Relaxed point defects in Cu2HgSiTe3Se (Cm)

Each is one defect in a periodic cell, named by the atoms that it adds and removes. Nearby atoms may have rearranged, and its site needn't be the most stable one. Unless it was free, the lattice is the bulk crystal's, which may come from another functional.

One Se vacancy (Cu12Hg6Se5Si6Te18, charge -2), relaxed in r2SCAN+rVV10:
47
Lattice="4.1912 8.5429 -5.757 4.3191 8.5429 5.7575 8.5103 -8.5429 0.0006" pbc="T T T"
Hg 4.78 8.478 -4.53
Se 8.309 4.236 -4.358
Hg 10.669 -4.115 -2.854
Hg 6.441 0.043 -2.901
Si 10.997 0.062 -2.948
Si 6.472 4.323 -2.923
Hg 10.619 4.226 -2.767
Te 6.331 6.446 -1.603
Te 6.356 10.617 -1.613
Te 2.261 1.977 -1.432
Te 6.364 -2.307 -1.303
Te 6.37 2.36 -1.295
Te 14.921 6.207 -1.326
Te 10.669 6.622 -1.317
Te 10.632 10.492 -1.318
Te 10.619 -1.882 -1.24
Te 10.599 1.935 -1.2
Cu 8.62 -6.327 -0.199
Cu 8.665 14.841 -0.211
Cu 8.401 6.553 -0.097
Cu 8.384 10.535 -0.064
Cu 12.865 2.27 -0.023
Cu 4.339 6.261 -0.021
Cu 8.472 -2.056 0.101
Cu 8.46 2.022 0.133
Cu 12.79 6.326 0.097
Cu 12.759 10.748 0.09
Cu 4.29 -2.207 0.191
Cu 4.284 2.139 0.159
Te 8.803 4.324 1.222
Te 4.565 8.54 1.229
Te 8.762 12.77 1.233
Te 8.762 -4.307 1.322
Se 4.134 4.256 1.337
Se 8.435 8.524 1.305
Te 13.115 8.545 1.347
Se 8.363 -0.02 1.388
Se 12.679 4.253 1.363
Te 4.347 -0.016 1.506
Si 6.61 8.543 2.727
Si 6.498 0.004 2.774
Hg 10.733 -0.024 2.807
Si 2.335 4.188 2.825
Hg 6.466 4.212 2.803
Si 10.833 4.307 2.791
Te 6.616 6.571 4.313
Te 10.698 2.31 4.408

One Te vacancy (Cu12Hg6Se6Si6Te17, charge +2), loosely relaxed in r2SCAN+rVV10:
47
Lattice="4.1912 8.5429 -5.757 4.3191 8.5429 5.7575 8.5103 -8.5429 0.0006" pbc="T T T"
Se 12.598 -0.137 -4.525
Se 8.32 4.221 -4.437
Si 10.735 -0.237 -3.256
Hg 10.669 4.733 -3.249
Si 6.49 4.264 -2.997
Hg 6.441 8.49 -2.936
Hg 2.238 4.261 -2.845
Te 6.284 10.841 -1.451
Te 6.312 -2.317 -1.363
Te 10.562 -1.843 -1.361
Te 6.429 2.293 -1.418
Te 6.31 6.2 -1.37
Te 14.835 6.203 -1.396
Te 10.545 10.554 -1.383
Te 2.133 1.91 -1.346
Te 10.578 6.684 -1.324
Cu 12.693 10.815 -0.083
Cu 8.511 14.934 -0.115
Cu 8.468 -6.638 -0.039
Cu 8.417 -2.093 0.023
Cu 4.3 2.242 -0.015
Cu 4.163 6.278 -0.019
Cu 12.699 6.303 -0.026
Cu 8.412 6.549 -0.004
Cu 8.38 10.55 -0.032
Cu 4.205 -2.275 0.057
Cu 8.145 2.039 0.399
Cu 13.152 2.365 0.431
Te 8.87 4.291 1.131
Te 8.796 -4.376 1.157
Te 4.527 0.003 1.203
Te 4.486 8.538 1.198
Te 12.982 8.588 1.167
Te 8.774 12.773 1.208
Se 4.126 4.26 1.289
Se 8.351 8.543 1.3
Se 8.388 -0.08 1.365
Se 12.686 4.4 1.421
Si 2.31 4.272 2.731
Hg 6.508 4.266 2.722
Si 6.538 8.54 2.74
Si 6.54 0.061 2.766
Si 10.816 4.286 2.781
Hg 10.647 8.508 2.817
Hg 10.731 0.009 2.856
Te 6.471 6.574 4.334
Te 10.676 2.332 4.375

One Te vacancy (Cu12Hg6Se6Si6Te17, charge -2), relaxed in r2SCAN+rVV10:
47
Lattice="4.1912 8.5429 -5.757 4.3191 8.5429 5.7575 8.5103 -8.5429 0.0006" pbc="T T T"
Se 12.563 -0.059 -4.614
Se 8.417 4.27 -4.378
Si 10.787 0.388 -3.082
Si 6.538 4.298 -3.121
Hg 6.275 8.552 -3.072
Hg 2.236 4.495 -2.84
Te 10.604 6.341 -1.721
Te 6.471 2.348 -1.466
Te 6.307 10.889 -1.472
Te 6.336 -2.266 -1.371
Te 10.563 -1.693 -1.415
Te 2.135 2.04 -1.438
Te 6.335 6.231 -1.449
Te 14.835 6.21 -1.442
Te 10.623 10.481 -1.417
Hg 10.66 2.346 -1.156
Cu 12.601 6.339 -0.156
Cu 8.566 6.569 -0.195
Cu 4.309 2.263 -0.078
Cu 4.167 6.329 -0.087
Cu 8.443 10.555 -0.093
Cu 8.465 14.998 -0.106
Cu 8.528 -6.462 -0.002
Cu 4.191 -2.268 0.039
Cu 8.483 -2.094 0.032
Cu 12.742 10.847 -0.006
Cu 8.405 2.135 0.206
Cu 12.918 2.4 0.222
Te 13.027 8.548 1.088
Te 4.502 0.038 1.191
Se 4.104 4.29 1.25
Te 8.738 4.413 1.228
Se 8.393 8.535 1.228
Te 4.505 8.589 1.173
Te 8.76 12.789 1.156
Se 8.359 0.008 1.283
Te 8.562 -4.29 1.373
Se 12.671 4.432 1.369
Si 2.214 4.297 2.613
Si 10.803 4.353 2.737
Hg 10.767 8.546 2.72
Si 6.581 8.619 2.689
Si 6.535 -0.061 2.755
Hg 10.683 0.044 2.819
Hg 6.399 4.292 2.822
Te 10.704 2.394 4.343
Te 6.44 6.664 4.326

One Te vacancy (Cu12Hg6Se6Si6Te17, charge -1, atomic moments summing to 0.6 μB), relaxed in r2SCAN+rVV10:
47
Lattice="4.1912 8.5429 -5.757 4.3191 8.5429 5.7575 8.5103 -8.5429 0.0006" pbc="T T T"
Se 12.538 -0.028 -4.556
Se 8.442 4.282 -4.344
Si 10.731 0.187 -3.076
Si 6.547 4.31 -3.111
Hg 6.319 8.547 -3.054
Hg 2.214 4.396 -2.898
Te 10.637 6.418 -1.676
Te 6.454 2.353 -1.472
Te 6.331 10.893 -1.484
Te 6.332 -2.265 -1.389
Te 10.534 -1.796 -1.408
Te 2.096 2.015 -1.399
Te 6.343 6.242 -1.438
Te 14.859 6.231 -1.432
Te 10.616 10.52 -1.431
Hg 10.686 2.158 -1.248
Cu 8.574 6.603 -0.198
Cu 4.295 2.269 -0.079
Cu 4.168 6.333 -0.093
Cu 12.643 6.369 -0.127
Cu 8.45 10.568 -0.081
Cu 8.494 15.031 -0.097
Cu 8.48 -6.425 0.047
Cu 12.722 10.898 -0.022
Cu 4.217 -2.277 0.056
Cu 8.444 -2.096 0.051
Cu 8.404 2.141 0.185
Cu 12.937 2.393 0.185
Te 13.006 8.599 1.103
Te 4.516 0.044 1.179
Se 4.096 4.302 1.239
Te 8.779 4.414 1.184
Se 8.383 8.548 1.233
Te 4.496 8.587 1.164
Te 8.77 12.814 1.155
Se 8.372 0.015 1.278
Se 12.65 4.42 1.32
Te 8.55 -4.262 1.415
Si 2.221 4.315 2.625
Si 6.544 -0.019 2.743
Si 10.807 4.347 2.732
Si 6.568 8.622 2.698
Hg 10.723 8.551 2.737
Hg 10.69 0.051 2.824
Hg 6.403 4.309 2.775
Te 10.694 2.396 4.342
Te 6.473 6.66 4.325

One Si vacancy (Cu12Hg6Se6Si5Te18, charge -4), relaxed in r2SCAN+rVV10:
47
Lattice="4.1912 8.5429 -5.757 4.3191 8.5429 5.7575 8.5103 -8.5429 0.0006" pbc="T T T"
Se 12.382 0.016 -4.434
Se 8.308 4.224 -4.43
Hg 6.095 8.567 -3.167
Si 6.479 4.271 -3.021
Hg 10.672 -4.068 -2.668
Hg 10.654 4.094 -2.692
Te 10.654 -1.687 -1.451
Te 6.38 -2.307 -1.361
Te 10.633 1.733 -1.427
Te 2.109 1.958 -1.424
Te 6.38 2.313 -1.389
Te 6.327 6.242 -1.411
Te 14.839 6.206 -1.357
Te 10.621 6.6 -1.433
Te 10.595 10.51 -1.39
Te 6.346 10.848 -1.381
Cu 8.512 -6.586 0.02
Cu 4.233 -2.276 0.03
Cu 8.614 -2.087 -0.034
Cu 8.567 2.018 -0.027
Cu 4.229 2.224 -0.007
Cu 12.64 2.295 0
Cu 4.123 6.254 -0.026
Cu 8.465 6.525 -0.049
Cu 8.457 10.57 0.021
Cu 12.724 10.689 0.029
Cu 8.467 15.147 0.042
Cu 12.689 6.39 0.063
Te 8.77 4.28 1.193
Te 4.528 8.538 1.19
Te 8.748 12.835 1.22
Te 8.739 -4.305 1.252
Te 4.49 -0.006 1.257
Se 8.373 -0.031 1.288
Se 4.121 4.237 1.331
Se 12.648 4.305 1.349
Se 8.381 8.515 1.316
Te 13.175 8.55 1.278
Si 6.56 0.016 2.735
Si 10.814 4.302 2.74
Si 6.548 8.544 2.731
Hg 10.867 8.538 2.659
Hg 10.707 0.001 2.827
Si 2.275 4.255 2.75
Hg 6.481 4.306 2.822
Te 10.682 2.353 4.377
Te 6.421 6.624 4.383

One Si vacancy (Cu12Hg6Se6Si5Te18, charge -3, atomic moments summing to 0.8 μB), relaxed in r2SCAN+rVV10:
47
Lattice="4.1912 8.5429 -5.757 4.3191 8.5429 5.7575 8.5103 -8.5429 0.0006" pbc="T T T"
Se 12.367 0.004 -4.415
Se 8.325 4.225 -4.409
Hg 6.099 8.58 -3.18
Si 6.482 4.269 -3.017
Hg 10.669 -4.087 -2.717
Hg 10.691 4.111 -2.689
Te 10.631 -1.707 -1.466
Te 6.369 -2.302 -1.354
Te 10.62 1.732 -1.446
Te 2.113 1.964 -1.417
Te 6.382 2.316 -1.385
Te 14.839 6.214 -1.362
Te 6.327 6.258 -1.424
Te 10.611 6.609 -1.422
Te 10.604 10.513 -1.365
Te 6.343 10.848 -1.393
Cu 8.517 -6.609 0.026
Cu 4.23 -2.278 0.04
Cu 8.604 -2.092 -0.042
Cu 8.57 2.019 -0.023
Cu 4.233 2.222 -0.002
Cu 12.632 2.281 -0.017
Cu 4.144 6.256 -0.039
Cu 8.453 6.531 -0.039
Cu 8.452 10.573 0.018
Cu 12.732 10.702 0.044
Cu 8.462 15.151 0.043
Cu 12.679 6.366 0.061
Te 8.75 -4.312 1.237
Te 8.77 4.28 1.192
Te 4.528 8.54 1.185
Te 8.754 12.839 1.213
Te 4.491 -0.003 1.267
Se 8.377 -0.029 1.289
Se 4.127 4.247 1.32
Se 12.639 4.28 1.343
Se 8.387 8.523 1.316
Te 13.154 8.522 1.278
Si 6.569 0.025 2.74
Si 2.284 4.267 2.749
Si 10.81 4.303 2.749
Si 6.554 8.549 2.734
Hg 10.845 8.541 2.686
Hg 10.709 0.001 2.818
Hg 6.488 4.319 2.829
Te 10.689 2.343 4.378
Te 6.419 6.635 4.393

One interstitial Se atom (Cu12Hg6Se7Si6Te18, charge -2), loosely relaxed in r2SCAN+rVV10:
49
Lattice="4.1912 8.5429 -5.757 4.3191 8.5429 5.7575 8.5103 -8.5429 0.0006" pbc="T T T"
Se 8.517 4.263 -4.426
Se 12.559 0.058 -4.325
Si 10.687 0.031 -2.971
Hg 10.877 4.235 -2.979
Si 6.677 4.26 -3.044
Hg 6.375 -0.017 -2.766
Hg 6.397 8.61 -2.731
Te 2.045 2.103 -1.663
Te 10.635 6.638 -1.538
Te 10.616 -1.974 -1.428
Te 6.307 2.405 -1.387
Te 6.359 6.185 -1.4
Te 10.535 10.499 -1.392
Te 6.287 10.964 -1.39
Te 6.412 -2.385 -1.299
Te 10.568 1.968 -1.314
Cu 8.262 -6.925 -0.431
Te 14.843 5.693 -0.416
Cu 4.063 2.258 -0.103
Cu 8.529 6.608 -0.116
Cu 4.277 -2.237 0.046
Cu 8.408 2.238 0
Cu 4.206 6.238 0.01
Cu 8.397 10.64 -0.004
Cu 12.68 10.83 0.006
Cu 8.62 15.236 -0.017
Cu 12.688 2.254 0.07
Cu 8.595 -2.24 0.185
Cu 12.49 6.426 0.154
Te 8.727 -4.734 0.955
Se 8.073 0.144 1.075
Te 4.644 8.52 1.147
Te 4.323 0.052 1.193
Te 8.581 4.431 1.238
Te 9.096 12.855 1.158
Se 4.023 4.219 1.303
Se 12.268 4.267 1.336
Se 8.524 8.59 1.259
Te 12.946 8.639 1.294
Se 9.902 -1.931 2.265
Hg 14.928 4.581 2.329
Si 6.442 0.11 2.608
Si 6.68 8.607 2.622
Si 10.633 -4.069 2.689
Si 10.561 4.222 2.806
Hg 6.259 4.289 2.801
Hg 11.784 -0.534 3.666
Te 10.377 2.082 4.074
Te 6.538 6.672 4.327

One interstitial Se atom (Cu12Hg6Se7Si6Te18, charge -1, atomic moments summing to 0.7 μB), loosely relaxed in r2SCAN+rVV10:
49
Lattice="4.1912 8.5429 -5.757 4.3191 8.5429 5.7575 8.5103 -8.5429 0.0006" pbc="T T T"
Se 8.382 4.257 -4.427
Se 12.563 0.054 -4.336
Si 10.689 0.041 -2.993
Hg 10.781 4.247 -3.008
Si 6.561 4.266 -3.007
Hg 6.383 0.001 -2.797
Hg 6.36 8.61 -2.736
Te 2.049 1.961 -1.531
Te 10.682 6.62 -1.51
Te 10.61 -1.934 -1.422
Te 6.303 2.392 -1.356
Te 6.365 6.201 -1.367
Te 10.538 10.505 -1.42
Te 6.276 10.982 -1.426
Te 6.395 -2.373 -1.322
Te 10.589 1.975 -1.334
Te 14.931 5.799 -0.627
Cu 8.209 -6.901 -0.393
Cu 8.563 6.614 -0.115
Cu 4.1 2.239 -0.027
Cu 8.449 2.247 -0.018
Cu 4.21 6.269 0.001
Cu 8.4 10.673 -0.048
Cu 12.665 10.828 -0.005
Cu 8.704 15.238 -0.006
Cu 4.273 -2.245 0.05
Cu 12.709 2.26 0.057
Cu 8.536 -2.187 0.177
Cu 12.597 6.398 0.16
Te 8.66 -4.705 0.932
Se 8.019 0.146 1.018
Te 4.312 0.017 1.232
Te 8.69 4.431 1.221
Te 4.61 8.535 1.189
Se 8.52 8.616 1.231
Te 8.913 12.881 1.199
Se 4.002 4.252 1.298
Te 12.953 8.64 1.271
Se 12.483 4.273 1.368
Se 9.786 -1.908 2.239
Si 6.436 0.071 2.622
Si 6.694 8.561 2.614
Si 10.594 -4.034 2.654
Hg 6.296 4.256 2.731
Hg 6.465 12.9 2.665
Si 10.686 4.228 2.787
Hg 11.775 -0.488 3.646
Te 10.369 2.093 4.057
Te 6.573 6.613 4.283

One interstitial Se atom (Cu12Hg6Se7Si6Te18, charge -3, atomic moments summing to 0.7 μB), loosely relaxed in r2SCAN+rVV10:
49
Lattice="4.1912 8.5429 -5.757 4.3191 8.5429 5.7575 8.5103 -8.5429 0.0006" pbc="T T T"
Se 8.541 4.269 -4.424
Se 12.529 0.053 -4.335
Si 10.687 0.006 -2.957
Hg 10.893 4.219 -2.976
Si 6.7 4.251 -3.04
Hg 6.386 -0.003 -2.779
Hg 6.309 8.614 -2.733
Te 2.057 2.1 -1.689
Te 10.646 6.634 -1.543
Te 10.62 -2.016 -1.438
Te 6.293 2.405 -1.375
Te 6.365 6.176 -1.415
Te 10.542 10.491 -1.387
Te 6.265 10.95 -1.366
Te 6.438 -2.356 -1.292
Te 10.561 1.951 -1.302
Cu 8.266 -6.894 -0.49
Te 14.839 5.637 -0.407
Cu 4.044 2.258 -0.09
Cu 8.535 6.619 -0.137
Cu 4.297 -2.226 0.043
Cu 8.403 2.224 0
Cu 4.21 6.228 0.007
Cu 8.39 10.628 -0.012
Cu 12.728 10.853 -0.031
Cu 8.633 15.184 0.034
Cu 12.661 2.295 0.1
Cu 12.509 6.45 0.146
Cu 8.653 -2.242 0.225
Te 8.735 -4.753 0.966
Se 8.037 0.128 1.061
Te 4.662 8.527 1.106
Te 4.291 0.056 1.216
Te 8.532 4.445 1.203
Te 9.135 12.834 1.154
Se 4.012 4.22 1.316
Se 12.203 4.313 1.338
Se 8.53 8.582 1.255
Te 12.96 8.66 1.284
Se 9.937 -1.901 2.314
Hg 14.92 4.516 2.298
Si 6.424 0.11 2.606
Si 6.673 8.585 2.607
Si 10.619 -4.048 2.721
Hg 6.249 4.285 2.804
Si 10.491 4.282 2.804
Hg 11.883 -0.5 3.755
Te 10.381 2.119 4.002
Te 6.55 6.657 4.33

One interstitial Te atom (Cu12Hg6Se6Si6Te19, charge -2), loosely relaxed in r2SCAN+rVV10:
49
Lattice="4.1912 8.5429 -5.757 4.3191 8.5429 5.7575 8.5103 -8.5429 0.0006" pbc="T T T"
Se 8.561 4.266 -4.416
Se 12.568 0.116 -4.314
Si 6.708 4.252 -3.053
Si 10.691 0.043 -2.973
Hg 10.888 4.22 -2.949
Hg 6.398 -0.017 -2.814
Hg 6.378 8.657 -2.678
Te 2.056 2.093 -1.672
Te 10.618 6.625 -1.506
Te 10.638 -1.958 -1.426
Te 6.325 2.39 -1.411
Te 6.339 6.179 -1.431
Te 10.549 10.483 -1.394
Te 6.273 11.02 -1.351
Te 6.36 -2.374 -1.332
Te 10.577 1.963 -1.296
Cu 8.241 -6.887 -0.455
Te 14.856 5.671 -0.27
Cu 4.085 2.205 -0.141
Cu 8.491 6.593 -0.132
Cu 8.413 2.227 -0.009
Cu 4.212 6.259 0.024
Cu 8.406 10.616 -0.018
Cu 12.72 10.861 -0.014
Cu 4.261 -2.249 0.057
Cu 8.557 -2.235 0.074
Cu 12.662 2.295 0.119
Cu 8.644 15.221 0.092
Cu 12.482 6.436 0.19
Te 8.68 -4.701 0.889
Se 8.007 0.111 1.019
Te 4.692 8.542 1.119
Te 9.164 12.824 1.125
Te 4.288 0.037 1.207
Se 4.045 4.183 1.22
Te 8.522 4.423 1.227
Se 8.54 8.575 1.238
Te 12.966 8.667 1.276
Se 12.227 4.298 1.37
Te 9.853 -1.825 2.393
Hg 14.96 4.546 2.359
Si 10.658 -4.203 2.584
Si 6.4 0.083 2.616
Si 6.703 8.597 2.611
Si 10.498 4.231 2.791
Hg 6.222 4.288 2.819
Hg 11.96 -0.517 3.759
Te 10.353 2.07 4.008
Te 6.526 6.672 4.339

One interstitial Te atom (Cu12Hg6Se6Si6Te19, charge -3, atomic moments summing to 0.7 μB), loosely relaxed in r2SCAN+rVV10:
49
Lattice="4.1912 8.5429 -5.757 4.3191 8.5429 5.7575 8.5103 -8.5429 0.0006" pbc="T T T"
Se 8.572 4.267 -4.417
Se 12.546 0.1 -4.308
Si 6.718 4.247 -3.054
Si 10.695 0.01 -2.95
Hg 10.909 4.206 -2.955
Hg 6.404 -0.007 -2.822
Hg 6.314 8.671 -2.671
Te 2.089 2.095 -1.706
Te 10.629 6.622 -1.515
Te 10.617 -1.994 -1.41
Te 6.327 2.388 -1.405
Te 6.349 6.178 -1.446
Te 10.545 10.477 -1.385
Te 6.369 -2.352 -1.331
Te 10.576 1.944 -1.288
Te 6.253 11.031 -1.327
Cu 8.276 -6.879 -0.509
Te 14.84 5.641 -0.289
Cu 4.088 2.203 -0.138
Cu 8.501 6.609 -0.15
Cu 8.417 2.228 -0.005
Cu 4.214 6.246 0.011
Cu 8.395 10.62 -0.015
Cu 12.736 10.867 -0.034
Cu 8.558 -2.262 0.106
Cu 4.276 -2.234 0.064
Cu 8.636 15.199 0.116
Cu 12.639 2.309 0.153
Cu 12.486 6.451 0.194
Te 8.696 -4.748 0.889
Se 7.988 0.122 1.025
Te 4.708 8.536 1.089
Te 9.186 12.823 1.118
Te 4.267 0.045 1.23
Se 4.05 4.179 1.228
Te 8.499 4.443 1.197
Se 8.546 8.575 1.233
Te 12.978 8.676 1.279
Se 12.179 4.325 1.373
Hg 14.951 4.524 2.332
Te 9.874 -1.826 2.407
Si 10.651 -4.201 2.581
Si 6.394 0.094 2.617
Si 6.702 8.577 2.603
Hg 6.236 4.286 2.83
Si 10.447 4.267 2.793
Hg 11.995 -0.477 3.805
Te 10.367 2.11 3.983
Te 6.535 6.661 4.348

One interstitial Hg atom (Cu12Hg7Se6Si6Te18, charge +2), relaxed in r2SCAN+rVV10:
49
Lattice="4.1912 8.5429 -5.757 4.3191 8.5429 5.7575 8.5103 -8.5429 0.0006" pbc="T T T"
Se 12.341 -0.046 -4.607
Se 8.361 4.241 -4.407
Si 10.621 -0.006 -3.014
Si 6.517 4.217 -3.032
Hg 10.7 4.239 -2.958
Hg 2.213 4.218 -2.901
Hg 6.47 0.008 -2.762
Hg 5.532 8.618 -2.707
Hg 8.266 8.536 -1.8
Te 10.758 10.542 -1.458
Te 10.681 -1.964 -1.41
Te 10.64 1.944 -1.383
Te 6.294 6.173 -1.364
Te 14.864 6.225 -1.379
Te 10.79 6.588 -1.432
Te 6.38 -2.336 -1.299
Te 2.115 1.935 -1.303
Te 6.368 2.365 -1.308
Te 6.331 10.956 -1.306
Cu 8.567 6.571 -0.059
Cu 8.443 -6.494 -0.01
Cu 8.561 -2.034 -0.034
Cu 8.522 2.046 0.002
Cu 8.584 10.478 -0.027
Cu 12.78 10.79 0.045
Cu 8.487 14.967 -0.035
Cu 4.243 -2.265 0.087
Cu 4.221 2.227 0.082
Cu 12.694 2.239 0.099
Cu 4.205 6.278 0.113
Cu 12.792 6.26 0.098
Te 8.804 -4.268 1.184
Te 4.688 -0.014 1.227
Se 8.62 -0.008 1.244
Te 8.819 4.317 1.158
Te 4.601 8.535 1.234
Te 12.933 8.541 1.218
Te 8.809 12.744 1.181
Se 4.165 4.244 1.371
Se 12.673 4.251 1.382
Se 8.469 8.514 1.451
Si 6.829 0.009 2.651
Si 2.305 4.305 2.728
Si 10.819 4.32 2.756
Hg 6.535 4.396 2.798
Si 6.601 8.554 2.81
Hg 10.847 0.02 2.864
Te 10.671 2.358 4.351
Te 6.474 6.626 4.442

One interstitial Hg atom (Cu12Hg7Se6Si6Te18, charge +1, atomic moments summing to 0.7 μB), relaxed in r2SCAN+rVV10:
49
Lattice="4.1912 8.5429 -5.757 4.3191 8.5429 5.7575 8.5103 -8.5429 0.0006" pbc="T T T"
Se 12.35 -0.042 -4.579
Se 8.337 4.226 -4.405
Si 10.616 -0.004 -3.018
Si 6.495 4.162 -3.014
Hg 10.675 4.256 -2.964
Hg 6.432 -0.025 -2.743
Hg 5.535 8.652 -2.64
Hg 8.203 8.523 -1.84
Te 10.756 10.532 -1.462
Te 10.672 -1.962 -1.415
Te 10.629 1.947 -1.387
Te 6.304 6.073 -1.38
Te 14.887 6.293 -1.381
Te 10.79 6.595 -1.427
Te 6.384 -2.374 -1.289
Te 2.114 1.935 -1.311
Te 6.367 2.322 -1.294
Te 6.349 11.084 -1.289
Cu 8.555 6.542 -0.069
Cu 8.458 -6.497 0.01
Cu 8.563 -2.029 -0.022
Cu 8.524 2.027 0.024
Cu 8.58 10.467 -0.039
Cu 12.77 10.776 0.046
Cu 8.506 14.977 -0.012
Cu 4.234 -2.28 0.087
Cu 4.209 2.242 0.086
Cu 12.699 2.246 0.066
Cu 4.214 6.278 0.076
Cu 12.805 6.266 0.085
Te 8.802 -4.258 1.196
Te 4.752 -0.015 1.16
Te 8.822 4.302 1.176
Te 4.625 8.538 1.201
Te 12.92 8.535 1.229
Te 8.804 12.728 1.177
Se 8.641 -0.015 1.269
Se 4.144 4.265 1.369
Se 12.667 4.252 1.368
Se 8.477 8.497 1.428
Si 6.822 0.007 2.649
Si 2.297 4.374 2.748
Si 10.829 4.313 2.763
Hg 6.519 4.381 2.795
Si 6.614 8.554 2.793
Hg 6.523 12.765 2.841
Hg 10.895 0.075 2.861
Te 10.679 2.376 4.381
Te 6.478 6.628 4.433

One interstitial Si atom (Cu12Hg6Se6Si7Te18, charge +2), relaxed in r2SCAN+rVV10:
49
Lattice="4.1912 8.5429 -5.757 4.3191 8.5429 5.7575 8.5103 -8.5429 0.0006" pbc="T T T"
Se 12.606 -0.017 -4.467
Se 8.314 4.194 -4.474
Si 10.857 0.008 -2.987
Hg 10.688 4.205 -3.007
Si 6.488 4.265 -3.043
Hg 6.466 8.56 -2.97
Hg 5.979 0.039 -2.706
Te 6.372 -2.339 -1.361
Te 10.687 -1.947 -1.405
Te 2.089 1.976 -1.394
Te 10.63 1.954 -1.374
Te 6.36 6.227 -1.436
Te 10.51 6.565 -1.433
Te 10.511 10.539 -1.421
Te 6.364 10.859 -1.41
Te 6.362 2.39 -1.347
Te 14.902 6.162 -1.345
Si 12.849 8.532 -1.226
Cu 8.537 -2.02 -0.058
Cu 8.503 -6.53 0.043
Cu 4.233 -2.306 0.02
Cu 8.486 1.993 -0.015
Cu 4.202 2.226 0.007
Cu 12.751 2.283 -0.011
Cu 4.263 6.244 0.013
Cu 12.661 6.407 -0.011
Cu 8.423 6.491 0.017
Cu 8.435 10.566 0.04
Cu 12.691 10.662 -0.031
Cu 8.512 15.05 0.023
Te 4.54 8.545 1.149
Te 8.788 -4.253 1.168
Te 4.559 -0.029 1.174
Se 8.431 -0.027 1.243
Te 8.758 4.253 1.174
Te 8.773 12.806 1.189
Se 4.129 4.238 1.324
Se 12.627 4.307 1.275
Se 8.299 8.518 1.274
Te 12.902 8.546 1.532
Si 6.616 0.01 2.716
Si 2.29 4.244 2.724
Si 10.789 4.33 2.694
Hg 10.877 0.009 2.809
Hg 6.464 4.382 2.784
Si 6.513 8.563 2.757
Hg 6.453 12.824 2.793
Te 10.734 2.407 4.384
Te 6.441 6.632 4.392

One interstitial Si atom (Cu12Hg6Se6Si7Te18, charge +1, atomic moments summing to 0.6 μB), relaxed in r2SCAN+rVV10:
49
Lattice="4.1912 8.5429 -5.757 4.3191 8.5429 5.7575 8.5103 -8.5429 0.0006" pbc="T T T"
Se 12.586 -0.017 -4.485
Se 8.287 4.198 -4.497
Si 10.821 0.007 -3.02
Hg 10.623 4.206 -3.031
Si 6.48 4.259 -3.029
Hg 6.476 8.521 -2.991
Hg 5.972 0.064 -2.725
Te 6.385 -2.29 -1.362
Te 10.67 -1.947 -1.433
Te 10.628 1.943 -1.397
Te 2.105 1.976 -1.391
Te 6.327 6.21 -1.424
Te 10.486 6.502 -1.422
Te 10.504 10.581 -1.42
Te 6.347 10.796 -1.4
Te 6.377 2.392 -1.335
Te 14.937 6.065 -1.318
Si 12.94 8.544 -1.315
Cu 12.679 6.424 -0.079
Cu 12.706 10.675 -0.085
Cu 8.523 -6.516 0.049
Cu 4.255 -2.27 0.045
Cu 8.551 -2.035 -0.047
Cu 8.504 2 -0.01
Cu 4.216 2.194 0.023
Cu 12.733 2.274 0
Cu 4.224 6.269 0.019
Cu 8.396 6.46 0.016
Cu 8.432 10.568 0.031
Cu 8.549 15.041 0.026
Te 8.787 -4.255 1.204
Te 4.616 -0.023 1.24
Se 8.43 -0.029 1.221
Te 8.749 4.246 1.21
Te 4.508 8.547 1.184
Te 8.77 12.799 1.208
Se 4.098 4.236 1.303
Se 12.616 4.323 1.253
Se 8.285 8.508 1.254
Te 12.888 8.555 1.467
Si 10.799 4.386 2.704
Si 6.51 8.569 2.75
Si 6.723 -0.007 2.816
Si 2.286 4.194 2.753
Hg 6.407 4.392 2.779
Hg 6.415 12.816 2.774
Hg 10.873 0.023 2.875
Te 10.762 2.525 4.41
Te 6.471 6.645 4.391

Se in place of one Si atom (Cu12Hg6Se7Si5Te18, charge +2), relaxed in r2SCAN+rVV10:
48
Lattice="4.1912 8.5429 -5.757 4.3191 8.5429 5.7575 8.5103 -8.5429 0.0006" pbc="T T T"
Se 4.228 8.53 -4.74
Se 8.311 4.259 -4.421
Se 10.872 -0.045 -2.986
Si 6.47 4.293 -3.003
Hg 6.325 8.534 -3.012
Hg 10.659 4.218 -2.899
Hg 2.21 4.389 -2.895
Te 6.33 -2.276 -1.411
Te 2.138 1.979 -1.413
Te 6.33 2.335 -1.398
Te 6.292 6.241 -1.376
Te 14.842 6.198 -1.375
Te 10.581 6.58 -1.4
Te 10.561 10.488 -1.373
Te 6.329 10.827 -1.385
Te 10.54 2.007 -1.19
Te 10.552 -2.029 -1.12
Cu 8.487 -6.486 -0.112
Cu 8.557 15.008 -0.122
Cu 4.212 2.223 0.012
Cu 12.681 6.289 -0.002
Cu 8.435 6.532 -0.027
Cu 8.438 10.557 0.018
Cu 12.674 10.837 -0.027
Cu 4.24 -2.27 0.051
Cu 8.353 -2.048 0.11
Cu 8.372 2.023 0.104
Cu 12.714 2.261 0.052
Cu 4.202 6.223 0.116
Te 12.896 8.571 1.019
Te 8.76 -4.315 1.206
Te 4.509 -0.009 1.223
Te 8.806 4.299 1.174
Te 4.531 8.531 1.228
Te 8.76 12.815 1.184
Se 12.693 4.285 1.336
Se 8.385 8.527 1.301
Se 8.401 -0.021 1.385
Se 4.143 4.192 1.367
Si 10.848 4.319 2.73
Si 6.581 8.563 2.739
Si 6.552 -0.008 2.753
Si 2.301 4.242 2.771
Hg 6.489 4.242 2.796
Hg 10.743 8.588 2.767
Hg 10.78 0.011 2.886
Te 10.639 2.382 4.347
Te 6.518 6.574 4.32
